Relaxed point defects in Zn2TiON2 (P63mc)

Each is one defect in a periodic cell, named by the atoms that it adds and removes. Nearby atoms may have rearranged, and its site needn't be the most stable one. Unless it was free, the lattice is the bulk crystal's, which may come from another functional.

One N vacancy (N35O18Ti18Zn36, net moment 1 μB), relaxed in r2SCAN:
107
Lattice="9.7652 0 -5.1835 -4.8826 8.4569 -5.1835 4.8826 8.4569 5.1835" pbc="T T T"
O 3.273 7.528 -8.352
O 6.489 7.515 -8.355
O 4.879 10.311 -8.353
Zn 4.879 6.559 -7.752
Zn 6.507 9.385 -7.752
Zn 3.24 9.403 -7.746
N 6.585 3.792 -5.905
N 8.068 12.257 -5.895
N 8.194 6.535 -5.76
O 4.892 6.586 -5.757
N 0.054 9.342 -5.838
O 3.289 9.377 -5.76
O 6.498 9.377 -5.758
N 4.89 12.272 -5.75
N 1.586 6.544 -5.749
Zn 9.766 1.888 -5.164
Zn 4.893 4.684 -5.185
Ti 8.14 4.69 -5.21
Zn -3.243 7.515 -5.167
Ti 0.016 7.521 -5.201
Zn 3.257 7.501 -5.159
Zn 6.527 7.503 -5.158
Zn 4.894 10.346 -5.159
Zn 8.134 10.343 -5.198
Ti 6.506 13.161 -5.222
Zn 8.123 15.974 -5.163
Zn 1.69 10.303 -5.018
N 8.061 4.646 -3.285
N -1.7 4.66 -3.324
N 1.703 4.66 -3.294
N 11.476 4.651 -3.297
N 0.007 7.621 -3.295
N 9.761 7.598 -3.322
N 3.169 13.105 -3.293
N 6.579 13.113 -3.299
N 4.887 16.068 -3.285
N 6.457 1.912 -3.159
O 6.497 7.526 -3.167
O 3.266 7.556 -3.166
N -1.593 10.342 -3.16
O 4.852 10.31 -3.166
N 8.18 10.361 -3.165
N 11.33 10.371 -3.211
N 0.011 13.129 -3.16
N 9.764 13.09 -3.171
N 3.324 1.91 -3.147
N 4.896 4.639 -3.142
Zn 3.095 9.49 -2.697
Ti 4.897 0.951 -2.59
Ti 6.509 3.745 -2.587
Zn -0.003 3.763 -2.614
Ti 3.266 3.76 -2.618
Zn 9.774 3.759 -2.602
Zn -1.619 6.579 -2.615
Zn 1.627 6.587 -2.607
Zn 4.874 6.586 -2.572
Zn 8.144 6.572 -2.599
Zn 11.395 6.578 -2.619
Ti 0.004 9.45 -2.634
Zn 6.495 9.402 -2.57
Ti 9.761 9.4 -2.641
Ti -1.596 12.199 -2.626
Ti 1.583 12.193 -2.635
Zn 4.874 12.215 -2.609
Ti 8.139 12.21 -2.626
Ti 11.39 12.213 -2.642
Zn 3.257 15.033 -2.607
Zn 6.508 15.031 -2.6
N 1.683 12.263 -0.75
N 6.586 3.746 -0.652
N 3.189 3.799 -0.7
N -0.009 9.326 -0.748
N 9.767 9.315 -0.721
O 3.255 9.399 -0.666
N 8.074 12.253 -0.704
O 1.616 0.934 -0.583
N -0.002 3.817 -0.573
N 1.574 6.546 -0.57
N 8.194 6.543 -0.563
O 4.885 6.599 -0.577
N 11.336 6.553 -0.577
O 6.492 9.391 -0.575
O 13.036 9.39 -0.589
N 4.882 12.284 -0.573
N 3.316 15.016 -0.57
O -0.003 15.064 -0.582
Ti -0.002 7.508 -0.057
Zn 1.619 10.344 -0.063
Ti 3.261 13.168 -0.06
Zn 3.269 1.879 -0.015
Ti 1.625 4.698 -0.028
Zn 4.89 4.694 -0.015
Ti 8.144 4.691 -0.016
Zn 3.245 7.536 -0.015
Zn 6.524 7.513 0.019
Ti 9.764 7.517 -0.027
Zn 4.861 10.342 -0.014
Zn 8.145 10.334 -0.006
Zn 11.387 10.337 -0.013
Zn -0.009 13.162 -0.02
Ti 6.511 13.157 -0.031
O 3.268 7.544 1.988
O 6.5 7.54 2.013
O 4.875 10.318 1.99
Zn 4.88 6.597 2.605
Zn 3.234 9.415 2.599
Zn 6.517 9.416 2.603
